Relaxed point defects in MgCuInTe3 (I-42d)

Each is one defect in a periodic cell, named by the atoms that it adds and removes. Nearby atoms may have rearranged, and its site needn't be the most stable one. Unless it was free, the lattice is the bulk crystal's, which may come from another functional.

In in place of one Mg atom (Cu36In37Mg35Te108, charge +1), relaxed in r2SCAN:
216
Lattice="18.9159 0 0 0 18.9159 0 9.4579 9.4579 18.99" pbc="T T T"
In 18.913 0 0.001
Mg 3.17 3.175 0.036
Mg 9.457 3.154 0.004
Mg 0.005 6.315 0.002
Mg 6.303 6.301 -0.001
Mg 12.611 6.302 0
Mg 3.156 9.453 -0.001
Mg 9.457 9.455 0.001
Mg 15.76 9.455 -0.001
Mg 6.302 12.609 -0.001
Mg 18.909 12.592 -0.001
Mg 15.745 15.734 0.037
Mg 9.457 15.757 0.003
Mg 6.32 18.908 -0.001
Te 4.84 1.676 1.663
Te 11.13 1.676 1.667
Te 17.416 1.694 1.695
Te 1.479 4.637 1.669
Te 7.784 4.632 1.667
Te 14.098 4.624 1.671
Te 4.829 7.979 1.665
Te 11.135 7.979 1.666
Te 17.439 7.983 1.664
Te 1.48 10.929 1.662
Te 7.782 10.937 1.665
Te 14.09 10.934 1.664
Te 4.818 14.292 1.67
Te 11.132 14.282 1.664
Te 17.441 14.276 1.667
Te 1.503 17.223 1.688
Te 7.788 17.239 1.669
Te 14.077 17.24 1.66
Cu 6.311 3.158 3.232
Cu 12.603 3.154 3.224
Cu 18.938 3.157 3.238
In 3.157 6.318 3.216
In 9.456 6.311 3.207
In 15.761 6.319 3.205
Cu 6.305 9.457 3.224
Cu 12.609 9.457 3.224
Cu 18.915 9.456 3.223
In 3.151 12.6 3.204
In 9.456 12.608 3.207
In 15.755 12.602 3.214
Cu 6.31 15.758 3.223
Cu 12.604 15.757 3.225
Cu 18.898 15.76 3.229
In 9.457 18.917 3.211
In 15.727 18.873 3.246
In 3.185 18.96 3.246
Te 4.926 4.731 4.745
Te 11.227 4.727 4.744
Te 17.527 4.717 4.737
Te 7.686 7.887 4.748
Te 13.989 7.887 4.749
Te 20.294 7.886 4.748
Te 4.924 11.029 4.743
Te 11.227 11.028 4.744
Te 17.535 11.029 4.743
Te 7.685 14.186 4.748
Te 13.986 14.187 4.747
Te 20.301 14.198 4.738
Te 4.925 17.325 4.744
Te 11.226 17.333 4.744
Te 7.686 20.496 4.75
Te 13.986 20.504 4.75
Te 17.533 17.331 4.76
Te 20.296 20.497 4.767
In 3.162 3.172 6.31
In 9.457 3.157 6.297
In 15.762 3.155 6.308
Cu 6.305 6.311 6.262
Cu 12.607 6.306 6.259
Cu 18.913 6.301 6.254
In 3.15 9.462 6.296
In 9.457 9.46 6.296
In 15.764 9.458 6.297
Cu 6.301 12.608 6.259
Cu 12.603 12.605 6.26
Cu 18.913 12.616 6.252
In 15.752 15.747 6.309
In 3.149 15.763 6.308
In 9.455 15.762 6.296
Cu 6.302 18.914 6.258
Cu 12.604 18.914 6.26
Cu 18.909 18.913 6.277
Te 7.778 4.835 7.827
Te 14.082 4.835 7.83
Te 20.386 4.837 7.831
Te 4.826 7.78 7.824
Te 11.133 7.777 7.825
Te 17.441 7.773 7.822
Te 7.778 11.138 7.827
Te 14.084 11.137 7.825
Te 20.385 11.142 7.822
Te 4.827 14.078 7.827
Te 11.132 14.079 7.825
Te 17.44 14.077 7.828
Te 7.777 17.442 7.826
Te 14.083 17.442 7.826
Te 20.388 17.443 7.835
Te 4.827 20.387 7.824
Te 11.132 20.388 7.825
Te 17.437 20.388 7.833
Mg 9.46 6.302 9.492
Mg 15.768 6.304 9.495
Mg 22.068 6.31 9.496
Mg 6.304 9.459 9.489
Mg 12.614 9.453 9.49
Mg 18.918 9.455 9.495
Mg 9.453 12.611 9.493
Mg 15.761 12.603 9.497
Mg 22.06 12.61 9.494
Mg 6.304 15.763 9.494
Mg 12.609 15.758 9.493
Mg 18.913 15.759 9.5
Mg 9.456 18.914 9.496
Mg 15.76 18.91 9.5
Mg 22.068 18.919 9.499
Mg 6.308 22.067 9.494
Mg 12.613 22.062 9.495
Mg 18.92 22.067 9.5
Te 7.984 7.983 11.156
Te 14.295 7.985 11.162
Te 20.602 7.986 11.168
Te 10.938 10.936 11.154
Te 17.24 10.934 11.165
Te 23.542 10.935 11.157
Te 7.986 14.29 11.164
Te 14.294 14.289 11.162
Te 20.595 14.289 11.165
Te 10.939 17.241 11.161
Te 17.243 17.243 11.163
Te 23.547 17.244 11.16
Te 7.985 20.594 11.164
Te 14.293 20.592 11.164
Te 20.597 20.594 11.165
Te 10.937 23.546 11.161
Te 17.246 23.549 11.163
Te 23.545 23.548 11.158
Cu 9.463 9.459 12.707
Cu 15.766 9.46 12.732
Cu 22.078 9.461 12.732
In 12.614 12.611 12.686
In 18.916 12.612 12.698
In 25.205 12.623 12.683
Cu 9.464 15.768 12.725
Cu 15.769 15.766 12.725
Cu 22.069 15.771 12.723
In 12.615 18.916 12.699
In 18.918 18.918 12.7
In 25.221 18.918 12.699
Cu 9.463 22.068 12.725
Cu 15.774 22.066 12.722
Cu 22.073 22.072 12.725
In 12.63 25.21 12.684
In 18.922 25.224 12.698
In 25.22 25.225 12.685
Te 11.038 8.074 14.226
Te 17.345 8.079 14.244
Te 7.881 10.839 14.223
Te 20.494 10.838 14.243
Te 11.046 14.387 14.243
Te 17.341 14.384 14.244
Te 23.642 14.387 14.243
Te 7.883 17.144 14.242
Te 14.192 17.145 14.242
Te 20.493 17.145 14.243
Te 11.034 20.684 14.243
Te 17.343 20.688 14.244
Te 23.643 20.687 14.244
Te 7.874 23.448 14.239
Te 14.193 23.443 14.242
Te 20.495 23.449 14.243
Te 23.654 8.073 14.253
Te 14.181 10.843 14.251
In 9.415 12.645 15.747
In 9.499 25.189 15.749
Cu 12.616 9.434 15.752
Cu 18.919 9.461 15.763
Cu 25.219 9.481 15.753
In 15.773 12.612 15.79
In 22.057 12.619 15.78
Cu 12.616 15.772 15.764
Cu 18.917 15.767 15.762
Cu 25.218 15.77 15.759
In 9.457 18.915 15.785
In 15.766 18.918 15.787
In 22.065 18.916 15.787
Cu 12.616 22.061 15.757
Cu 18.919 22.069 15.762
Cu 25.222 22.065 15.762
In 15.776 25.214 15.777
In 22.058 25.221 15.791
Te 17.444 10.934 17.325
Te 23.737 10.932 17.32
Te 11.152 10.953 17.296
Te 14.075 14.275 17.321
Te 20.387 14.285 17.326
Te 26.692 14.295 17.329
Te 11.135 17.241 17.322
Te 17.436 17.237 17.323
Te 23.743 17.239 17.323
Te 14.084 20.588 17.325
Te 20.39 20.591 17.324
Te 26.692 20.585 17.321
Te 11.134 23.53 17.325
Te 17.441 23.542 17.324
Te 23.754 23.553 17.318
Te 14.094 26.895 17.322
Te 20.384 26.895 17.327
Te 26.675 26.874 17.302
Mg 22.053 9.462 18.987
Mg 25.194 12.625 18.957
Mg 22.07 22.067 18.988
Mg 12.636 25.199 18.953

One Cu vacancy (Cu35In36Mg36Te108, charge -1), relaxed in r2SCAN:
215
Lattice="18.9159 0 0 0 18.9159 0 9.4579 9.4579 18.99" pbc="T T T"
Mg 6.302 -0.001 0.002
Mg 9.46 3.149 0.002
Mg 15.774 3.138 0.018
Mg 3.157 3.15 0.008
Mg 0.003 6.305 0.001
Mg 6.305 6.305 0.002
Mg 12.615 6.299 0.002
Mg 3.149 9.461 0.004
Mg 9.457 9.456 0.004
Mg 15.765 9.452 0.004
Mg 6.299 12.613 0.002
Mg 12.609 12.608 0.002
Mg 18.909 12.611 0.003
Mg 3.138 15.776 0.019
Mg 9.454 15.762 0.002
Mg 15.756 15.762 0.007
Mg 12.611 18.913 0.002
Mg 18.914 18.915 0.023
Te 4.833 1.672 1.658
Te 11.134 1.677 1.665
Te 17.437 1.671 1.681
Te 1.479 4.635 1.658
Te 7.788 4.63 1.665
Te 14.094 4.632 1.665
Te 4.825 7.983 1.663
Te 11.134 7.978 1.665
Te 17.437 7.976 1.667
Te 1.48 10.942 1.668
Te 7.785 10.94 1.666
Te 14.093 10.935 1.663
Te 4.825 14.288 1.664
Te 11.13 14.287 1.665
Te 17.439 14.288 1.663
Te 1.48 17.248 1.682
Te 7.787 17.242 1.666
Te 14.083 17.243 1.659
Cu 12.618 3.149 3.228
Cu 18.969 3.125 3.247
Cu 6.301 3.151 3.224
In 3.153 6.301 3.206
In 9.458 6.304 3.209
In 15.775 6.292 3.223
Cu 6.303 9.459 3.224
Cu 12.611 9.456 3.224
Cu 18.914 9.458 3.225
In 3.14 12.631 3.221
In 9.456 12.617 3.21
In 15.76 12.623 3.206
Cu 6.299 15.769 3.227
Cu 12.611 15.763 3.226
In 9.458 18.919 3.21
In 15.787 18.871 3.236
In 3.126 18.967 3.236
Cu 18.864 15.796 3.255
Te 4.93 4.735 4.745
Te 11.229 4.723 4.744
Te 17.538 4.705 4.748
Te 7.688 7.888 4.748
Te 13.993 7.885 4.747
Te 20.296 7.883 4.748
Te 4.921 11.034 4.742
Te 11.228 11.029 4.744
Te 17.534 11.038 4.744
Te 7.684 14.194 4.748
Te 4.907 17.336 4.74
Te 11.233 17.342 4.748
Te 14.007 20.498 4.744
Te 13.984 14.184 4.753
Te 20.293 14.212 4.754
Te 17.561 17.379 4.8
Te 7.681 20.493 4.751
Te 20.269 20.46 4.799
In 3.13 3.137 6.248
In 15.785 15.786 6.25
In 9.458 3.148 6.295
Cu 6.306 6.31 6.263
Cu 12.61 6.304 6.258
Cu 18.916 6.291 6.261
In 3.15 9.461 6.292
In 9.459 9.459 6.295
In 15.766 9.461 6.292
Cu 6.304 12.61 6.258
Cu 12.604 12.607 6.265
Cu 18.911 12.627 6.262
In 9.457 15.772 6.294
In 22.048 15.798 6.342
Cu 6.285 18.915 6.262
Cu 12.631 18.915 6.262
In 15.785 22.036 6.342
Te 7.779 4.83 7.83
Te 14.082 4.836 7.825
Te 20.399 4.826 7.83
Te 4.826 7.78 7.828
Te 11.132 7.777 7.827
Te 17.438 7.776 7.825
Te 7.782 11.137 7.828
Te 14.084 11.135 7.832
Te 20.389 11.141 7.827
Te 4.832 14.078 7.823
Te 11.13 14.086 7.828
Te 17.43 14.093 7.83
Te 7.777 17.445 7.829
Te 14.097 17.435 7.833
Te 20.358 17.469 7.79
Te 4.817 20.398 7.825
Te 11.136 20.385 7.826
Te 17.475 20.362 7.786
Mg 9.456 6.301 9.494
Mg 15.759 6.3 9.493
Mg 22.061 6.297 9.488
Mg 6.307 9.455 9.492
Mg 12.612 9.454 9.494
Mg 18.917 9.456 9.491
Mg 9.458 12.612 9.495
Mg 15.77 12.617 9.488
Mg 22.073 12.613 9.493
Mg 6.301 15.757 9.491
Mg 12.621 15.77 9.486
Mg 18.962 15.786 9.463
Mg 9.457 18.915 9.493
Mg 22.04 18.871 9.456
Mg 15.798 18.958 9.459
Mg 18.874 22.043 9.459
Mg 6.296 22.056 9.484
Mg 12.619 22.068 9.491
Te 17.244 17.24 11.145
Te 20.59 20.587 11.139
Te 7.985 7.981 11.163
Te 14.292 7.984 11.165
Te 20.596 7.981 11.163
Te 10.941 10.94 11.16
Te 17.244 10.939 11.161
Te 23.55 10.935 11.161
Te 7.988 14.289 11.164
Te 14.292 14.289 11.163
Te 20.599 14.283 11.167
Te 10.94 17.244 11.16
Te 23.55 17.244 11.161
Te 7.982 20.591 11.162
Te 14.292 20.592 11.163
Te 10.938 23.546 11.159
Te 23.547 23.545 11.158
Te 17.243 23.552 11.162
Cu 9.465 9.461 12.724
Cu 15.77 9.463 12.726
Cu 22.073 9.457 12.726
In 12.617 12.616 12.699
In 18.923 12.613 12.698
In 25.224 12.612 12.699
Cu 9.466 15.769 12.725
Cu 15.777 15.775 12.714
Cu 22.077 15.766 12.724
In 12.616 18.922 12.695
In 18.917 18.917 12.675
In 25.219 18.914 12.696
Cu 9.461 22.068 12.723
Cu 15.768 22.072 12.723
Cu 22.06 22.054 12.703
In 12.612 25.222 12.698
In 18.913 25.222 12.697
In 25.22 25.219 12.697
Te 11.035 8.076 14.246
Te 17.34 8.077 14.247
Te 23.645 8.073 14.245
Te 7.887 10.842 14.244
Te 14.192 10.844 14.245
Te 20.497 10.84 14.245
Te 11.037 14.383 14.246
Te 17.342 14.384 14.241
Te 23.649 14.382 14.246
Te 7.886 17.148 14.243
Te 14.193 17.148 14.237
Te 20.492 17.148 14.236
Te 11.035 20.688 14.244
Te 17.345 20.686 14.238
Te 23.638 20.685 14.238
Te 20.496 23.446 14.233
Te 7.884 23.45 14.242
Te 14.189 23.452 14.243
Cu 12.612 9.464 15.764
Cu 18.918 9.461 15.762
Cu 25.224 9.458 15.762
In 9.462 12.611 15.795
In 15.768 12.616 15.788
In 22.074 12.609 15.791
Cu 12.617 15.768 15.76
Cu 18.92 15.767 15.76
Cu 25.228 15.764 15.764
In 9.458 18.919 15.788
In 15.765 18.921 15.783
In 22.065 18.913 15.785
Cu 12.61 22.074 15.764
Cu 18.918 22.071 15.759
Cu 25.218 22.067 15.756
In 9.453 25.224 15.795
In 15.758 25.225 15.791
In 22.063 25.216 15.786
Te 11.134 10.933 17.329
Te 17.44 10.935 17.322
Te 23.749 10.933 17.325
Te 14.085 14.285 17.324
Te 20.39 14.284 17.323
Te 26.694 14.281 17.329
Te 11.137 17.242 17.321
Te 17.439 17.241 17.322
Te 23.746 17.239 17.321
Te 14.082 20.59 17.322
Te 20.388 20.589 17.325
Te 26.69 20.588 17.323
Te 11.134 23.549 17.328
Te 17.438 23.545 17.321
Te 23.743 23.543 17.32
Te 14.079 26.895 17.327
Te 20.388 26.893 17.323
Te 26.693 26.897 17.33

Mg in place of one In atom (Cu36In35Mg37Te108, charge -1), relaxed in r2SCAN:
216
Lattice="18.9159 0 0 0 18.9159 0 9.4579 9.4579 18.99" pbc="T T T"
Mg -0.001 -0.001 -0.001
Mg 6.302 0 -0.001
Mg 9.459 3.149 0.003
Mg 3.154 3.154 0
Mg 15.763 3.152 0
Mg 3.151 15.762 0
Mg 9.455 15.765 0.003
Mg 15.759 15.759 -0.001
Te 4.825 1.676 1.667
Te 11.135 1.675 1.668
Te 17.438 1.675 1.666
Te 1.479 4.632 1.667
Te 7.781 4.633 1.663
Te 14.089 4.632 1.664
Te 4.827 7.982 1.665
Te 11.13 7.981 1.66
Te 17.438 7.98 1.664
Te 1.48 10.936 1.664
Te 7.784 10.934 1.66
Te 14.09 10.934 1.664
Te 4.829 14.286 1.663
Te 11.134 14.283 1.663
Te 17.438 14.286 1.666
Te 1.48 17.243 1.667
Te 7.783 17.245 1.67
Te 14.091 17.243 1.667
Cu 6.305 3.153 3.224
Cu 12.611 3.153 3.225
Cu 18.916 3.151 3.227
In 3.154 6.309 3.205
In 9.457 6.308 3.2
In 15.763 6.304 3.205
Cu 6.305 9.458 3.223
Cu 12.608 9.454 3.221
Cu 18.915 9.457 3.22
In 3.15 12.617 3.203
In 9.454 12.611 3.199
In 15.759 12.611 3.204
Cu 6.303 15.762 3.225
Cu 12.609 15.761 3.223
Cu 18.913 15.764 3.227
In 3.149 18.921 3.211
In 9.458 18.92 3.207
In 15.764 18.916 3.211
Te 4.919 4.723 4.745
Te 11.226 4.726 4.743
Te 17.531 4.725 4.744
Te 7.686 7.884 4.748
Te 13.992 7.884 4.747
Te 20.297 7.888 4.745
Te 4.921 11.032 4.742
Te 11.226 11.03 4.742
Te 17.532 11.028 4.739
Te 7.686 14.189 4.748
Te 13.992 14.191 4.749
Te 20.298 14.191 4.748
Te 4.92 17.334 4.744
Te 11.227 17.336 4.743
Te 7.688 20.497 4.748
Te 13.993 20.498 4.748
Te 17.533 17.337 4.752
Te 20.295 20.494 4.755
In 15.77 3.147 6.304
In 3.15 3.155 6.306
In 9.457 3.155 6.298
Cu 6.3 6.304 6.259
Cu 12.611 6.301 6.26
Cu 18.912 6.307 6.255
In 3.151 9.462 6.294
In 9.456 9.459 6.296
In 15.762 9.459 6.294
Cu 6.297 12.613 6.26
Cu 12.606 12.61 6.258
Cu 18.912 12.608 6.255
In 3.144 15.774 6.304
In 9.456 15.766 6.295
In 15.761 15.764 6.306
Cu 6.301 18.916 6.257
Cu 12.608 18.916 6.256
Cu 18.911 18.915 6.278
Te 7.777 4.833 7.829
Te 14.087 4.831 7.829
Te 20.384 4.84 7.822
Te 4.826 7.78 7.825
Te 11.133 7.776 7.825
Te 17.438 7.78 7.825
Te 7.778 11.139 7.827
Te 14.083 11.137 7.827
Te 20.388 11.137 7.826
Te 4.825 14.085 7.827
Te 11.132 14.083 7.826
Te 17.441 14.076 7.82
Te 7.779 17.444 7.827
Te 14.079 17.448 7.824
Te 20.391 17.442 7.84
Te 4.831 20.384 7.822
Te 11.132 20.388 7.825
Te 17.435 20.39 7.838
Mg 9.458 6.303 9.497
Mg 15.766 6.303 9.5
Mg 22.065 6.302 9.496
Mg 6.305 9.457 9.495
Mg 12.612 9.455 9.495
Mg 18.916 9.457 9.5
Mg 9.454 12.613 9.496
Mg 15.762 12.614 9.496
Mg 22.062 12.614 9.501
Mg 6.302 15.767 9.5
Mg 12.615 15.763 9.496
Mg 18.878 15.781 9.519
Mg 9.457 18.916 9.5
Mg 15.785 18.876 9.524
Mg 22.045 18.954 9.524
Mg 18.952 22.048 9.519
Mg 6.299 22.065 9.497
Mg 12.617 22.061 9.5
Te 7.989 7.987 11.159
Te 14.288 7.983 11.163
Te 20.595 7.982 11.165
Te 10.934 10.936 11.155
Te 17.244 10.943 11.163
Te 23.552 10.941 11.16
Te 7.985 14.287 11.164
Te 14.286 14.284 11.165
Te 20.595 14.291 11.157
Te 10.943 17.248 11.161
Te 23.542 17.241 11.155
Te 17.261 17.259 11.173
Te 7.981 20.593 11.164
Te 14.295 20.595 11.156
Te 20.568 20.573 11.172
Te 17.241 23.548 11.153
Te 10.94 23.552 11.16
Te 23.549 23.554 11.163
Cu 9.462 9.464 12.723
Cu 15.768 9.462 12.725
Cu 22.073 9.466 12.725
In 12.612 12.611 12.694
In 18.918 12.629 12.703
In 25.223 12.615 12.711
Cu 9.464 15.77 12.724
Cu 15.773 15.785 12.703
Cu 22.058 15.776 12.735
In 12.634 18.917 12.702
Mg 18.915 18.916 12.678
In 25.202 18.922 12.701
Cu 9.463 22.072 12.724
Cu 15.777 22.066 12.734
Cu 22.056 22.053 12.697
In 12.612 25.225 12.711
In 18.916 25.211 12.701
In 25.223 25.227 12.693
Te 11.029 8.082 14.246
Te 17.341 8.076 14.245
Te 23.647 8.08 14.244
Te 7.888 10.839 14.245
Te 14.187 10.84 14.243
Te 20.494 10.847 14.243
Te 11.038 14.385 14.243
Te 17.337 14.399 14.242
Te 23.644 14.386 14.241
Te 7.88 17.149 14.239
Te 20.462 17.16 14.211
Te 11.04 20.688 14.24
Te 17.368 20.673 14.208
Te 23.628 20.684 14.247
Te 20.495 23.437 14.239
Te 7.881 23.451 14.241
Te 14.189 23.45 14.238
Te 14.2 17.151 14.251
In 15.803 18.963 15.75
Cu 12.611 9.461 15.763
Cu 18.918 9.463 15.763
Cu 25.223 9.463 15.763
In 9.459 12.617 15.786
In 15.771 12.62 15.777
In 22.065 12.623 15.789
Cu 12.617 15.771 15.761
Cu 18.93 15.774 15.758
Cu 25.219 15.769 15.762
In 9.458 18.919 15.781
In 22.028 18.872 15.75
Cu 12.616 22.07 15.763
Cu 18.901 22.06 15.752
Cu 25.213 22.064 15.753
In 9.454 25.221 15.786
In 15.764 25.215 15.788
In 22.059 25.217 15.777
Te 11.133 10.938 17.325
Te 17.437 10.936 17.326
Te 23.745 10.939 17.323
Te 14.084 14.283 17.325
Te 20.382 14.28 17.334
Te 26.693 14.285 17.324
Te 11.132 17.241 17.323
Te 17.433 17.244 17.316
Te 23.743 17.245 17.324
Te 14.084 20.585 17.324
Te 20.394 20.587 17.317
Te 26.692 20.589 17.322
Te 11.132 23.546 17.322
Te 23.743 23.547 17.321
Te 17.445 23.552 17.33
Te 14.082 26.894 17.325
Te 20.39 26.897 17.327
Te 26.693 26.895 17.327
Mg 22.07 9.458 18.988
Mg 9.458 15.762 18.987
Mg 15.768 15.773 18.977
Mg 22.07 15.764 18.979
Mg 12.615 18.919 18.984
Mg 18.915 18.914 18.969
Mg 25.216 18.909 18.984
Mg 9.454 22.065 18.986
Mg 15.76 22.065 18.977
Mg 22.062 22.057 18.977
